Relaxed structures: Fm-3m CoSi2(111) on R-3m RbSmO2(0001)

2 cells of CoSi2(111) on 2 of RbSmO2(0001), with [10-1] along [11-20]; the film is strained by −4.8% and −4.8% in the plane and +4.6% along its normal. The learned potential PET-MAD placed the film on the substrate, for up to three pairs of terminations. DFT then relaxed up to 6 Å on each side of the interface, with the rest of the substrate held and the rest of the film rigid, and the same atoms of each slab alone.

The interface (8 Co, 12 O, 6 Rb, 16 Si and 6 Sm atoms), relaxed in r2SCAN+rVV10:
48
Lattice="-1.786 3.0935 0 -5.358 -3.0935 0 0 0 46.08" pbc="T T F"
Rb -3.702 -0.078 6.594
O -1.861 -1.074 8.404
O -5.316 -1.005 8.525
Sm -1.775 1.038 9.477
Sm -3.591 -2.072 9.613
O -0.042 -0.023 10.65
O -3.551 0.014 10.703
Rb -5.358 -1.031 12.735
Rb -1.786 -1.031 12.735
O -3.572 -2.062 14.808
O -1.786 1.031 14.808
Sm -3.572 0 15.987
Sm 0 0 15.987
O -5.358 -1.031 17.166
O -1.786 -1.031 17.166
Rb -3.572 -2.062 19.239
Rb -1.786 1.031 19.239
O -3.61 -0.023 21.237
O -7.105 0.021 21.307
Sm -3.569 2.062 22.388
Sm -5.373 -1.042 22.565
O -1.85 0.992 23.513
O -5.284 1.072 23.633
Rb -3.461 0.06 25.509
Si -5.259 1.07 28.517
Si -1.646 1.093 28.484
Co -3.455 2.111 29.216
Co -5.239 -0.981 29.265
Si -7.034 0.045 30.165
Si -3.449 0.052 30.159
Si -5.244 -0.984 31.588
Si -3.461 2.108 31.572
Co -7.037 0.043 32.486
Co -3.455 0.049 32.48
Si -5.243 1.079 33.41
Si -1.671 1.079 33.419
Si -7.036 0.044 34.843
Si -3.464 0.044 34.843
Co -5.251 1.075 35.723
Co -1.679 1.075 35.723
Si -5.25 -0.988 36.596
Si -3.464 2.106 36.596
Si -5.253 1.074 38.03
Si -1.681 1.074 38.03
Co -5.254 -0.989 38.924
Co -3.468 2.104 38.924
Si -7.04 0.044 39.642
Si -3.468 0.044 39.642

The strained slab of Fm-3m CoSi2(111) alone (8 Co and 16 Si atoms), relaxed in r2SCAN+rVV10:
24
Lattice="-1.786 3.0935 0 -5.358 -3.0935 0 0 0 25.6" pbc="T T F"
Si -5.236 1.076 7.123
Si -1.664 1.076 7.123
Co -5.238 -0.987 7.907
Co -3.452 2.106 7.907
Si -7.026 0.043 8.825
Si -3.454 0.043 8.825
Si -5.244 -0.99 10.241
Si -3.458 2.103 10.241
Co -7.031 0.04 11.153
Co -3.459 0.04 11.153
Si -5.242 1.073 12.083
Si -1.67 1.073 12.083
Si -7.034 0.039 13.512
Si -3.462 0.039 13.512
Co -5.25 1.07 14.392
Co -1.678 1.07 14.392
Si -5.249 -0.993 15.265
Si -3.463 2.101 15.265
Si -5.252 1.069 16.698
Si -1.68 1.069 16.698
Co -5.253 -0.994 17.593
Co -3.467 2.099 17.593
Si -7.039 0.038 18.311
Si -3.467 0.038 18.311
